Relaxed structures from a DFT study of the aqueous cleavage of the Si-N bond of SiF3-NHSiH3 (a cluster model of silicon nitride) by H2F3⁻; 3 further explicit waters

They can include metastable forms and fragments. Learned potentials proposed many of the starting structures.

The reactants' complex (6 F, 12 H, 1 N, 3 O and 2 Si atoms, charge -1, singlet), relaxed in B3LYP-D4 in a continuum of water:
24
pbc="F F F"
F -2.755 -1.225 1.874
Si -1.372 -1.496 1.133
F -0.953 -2.99 1.526
F -1.715 -1.63 -0.417
N -0.213 -0.384 1.554
Si -0.328 1.104 2.456
F -2.403 1.29 -0.052
F 2.267 -0.881 0.273
F 1.455 -2.3 -1.339
O 1.961 1.603 -0.639
O -0.568 1.383 -1.631
O -0.15 -0.922 -3.027
H 0.73 -0.581 1.17
H 0.702 1.093 3.526
H -1.673 1.182 3.063
H -0.083 2.291 1.605
H -0.465 0.545 -2.152
H 1.849 -1.641 -0.582
H 2.065 2.21 0.109
H 2.134 0.703 -0.269
H 0.319 1.522 -1.208
H -1.621 1.314 -0.703
H 0.447 -1.449 -2.446
H 0.371 -0.74 -3.823

The products' complex (6 F, 12 H, 1 N, 3 O and 2 Si atoms, charge -1, singlet), relaxed in B3LYP-D4 in a continuum of water:
24
pbc="F F F"
F 0.081 -1.6 -1.724
Si -0.772 -2.326 -0.526
F 0.564 -2.03 0.52
F -0.542 -3.929 -0.299
N 1.4 0.664 0.273
Si 3.106 1.076 -0.185
F -2.014 -2.652 -1.615
F -1.154 -0.35 2.732
F 0.395 1.328 2.711
O -2.894 0.725 -0.842
O -0.454 1.783 -1.498
O -1.801 -1.454 0.429
H 1.232 -0.36 0.313
H 3.329 0.487 -1.519
H 3.185 2.549 -0.2
H 3.976 0.477 0.845
H 1.113 1.022 1.219
H -0.388 0.488 2.735
H -3.365 1.266 -0.191
H -2.599 -0.077 -0.347
H -0.282 1.504 -2.41
H -1.355 1.427 -1.287
H -1.458 -1.076 1.278
H 0.699 1.057 -0.412

An intermediate (6 F, 12 H, 1 N, 3 O and 2 Si atoms, charge -1, singlet), relaxed in B3LYP-D4 in a continuum of water:
24
pbc="F F F"
F -0.294 -0.934 -3.236
Si 0.25 -0.956 -1.649
F 1.282 -2.252 -1.939
F -1.008 -1.964 -1.164
N 0.883 -0.981 0.213
Si 2.585 -0.484 0.545
F -0.123 0.879 2.185
F -2.352 0.443 2.482
F 1.456 0.179 -1.978
O -0.845 0.475 -1.254
O -3.138 0.136 -0.051
O 0.065 2.504 0.109
H 0.287 -0.4 0.828
H 2.674 0.982 0.427
H 3.49 -1.181 -0.386
H 2.883 -0.898 1.936
H -3.494 -0.759 -0.171
H -1.287 0.653 2.36
H -1.733 0.288 -0.805
H -0.446 1.293 -0.813
H 0.735 -1.94 0.547
H -2.924 0.204 0.911
H 0.997 2.706 -0.063
H 0.059 2.006 0.965

An intermediate (6 F, 12 H, 1 N, 3 O and 2 Si atoms, charge -1, singlet), relaxed in B3LYP-D4 in a continuum of water:
24
pbc="F F F"
F -1.819 1.236 0.451
Si -0.244 1.939 0.439
F -0.915 3.374 0.851
F 1.29 2.666 0.386
N 0.32 0.781 1.596
Si 1.788 0.923 2.531
F -1.511 -0.783 -3.187
F -1.198 -2.816 0.235
F -0.174 1.672 -1.174
O 1.129 -1.15 -2.552
O 0.861 -1.638 0.067
O -2.572 -0.881 -1.038
H -0.416 0.234 2.045
H 1.736 -0.151 3.556
H 2.988 0.711 1.688
H 1.921 2.226 3.227
H -0.27 -2.306 0.168
H -1.975 -0.813 -2.258
H 0.211 -0.974 -2.855
H 1.617 -0.334 -2.741
H 0.724 -0.776 0.529
H 1.001 -1.419 -0.898
H -2.163 -1.638 -0.554
H -2.328 -0.084 -0.513

An intermediate (6 F, 12 H, 1 N, 3 O and 2 Si atoms, charge -1, singlet), relaxed in B3LYP-D4 in a continuum of water:
24
pbc="F F F"
F -2.217 1.562 1.238
Si -0.7 1.725 0.49
F 0.844 1.754 -0.236
F -1.42 2.262 -0.941
N -0.915 -0.112 -0.223
Si -2.347 -1.06 0.319
F -0.521 3.296 1.059
F 1.927 -0.43 2.047
F -0.12 -0.459 -3.209
O 0.071 1.022 1.936
O 2.231 -1.929 -0.174
O 1.928 0.019 -2.015
H -0.915 -0.057 -1.251
H -2.217 -2.407 -0.287
H -2.311 -1.173 1.788
H -3.566 -0.404 -0.187
H 1.078 0.233 1.988
H 0.763 -0.275 -2.731
H -0.062 -0.641 -0.004
H -0.533 0.863 2.675
H 2.162 -1.423 0.669
H 3.094 -2.369 -0.139
H 2.103 -0.741 -1.394
H 1.647 0.745 -1.417

An intermediate (6 F, 12 H, 1 N, 3 O and 2 Si atoms, charge -1, singlet), relaxed in B3LYP-D4 in a continuum of water:
24
pbc="F F F"
F -0.952 1.371 2.59
Si -1.305 0.042 1.723
F -1.781 0.221 0.178
F -1.066 -1.44 2.359
N 0.5 0.009 1.116
Si 1.817 -0.43 2.27
F -2.879 0.053 2.254
F 0.948 -1.656 -1.047
F -0.983 -2.471 -1.997
O 0.825 0.672 -2.479
O 1.012 2.414 -0.377
O -1.902 -0.021 -2.83
H 0.238 2.996 -0.373
H 3.061 0.194 1.772
H 1.923 -1.902 2.273
H 1.461 0.089 3.605
H 1.016 -0.159 -1.99
H 0.92 1.867 -1.2
H -0.127 0.571 -2.704
H -0.08 -2.116 -1.545
H 0.578 -0.651 0.307
H 0.701 0.941 0.687
H -1.668 -0.944 -2.586
H -2.257 0.349 -2.007
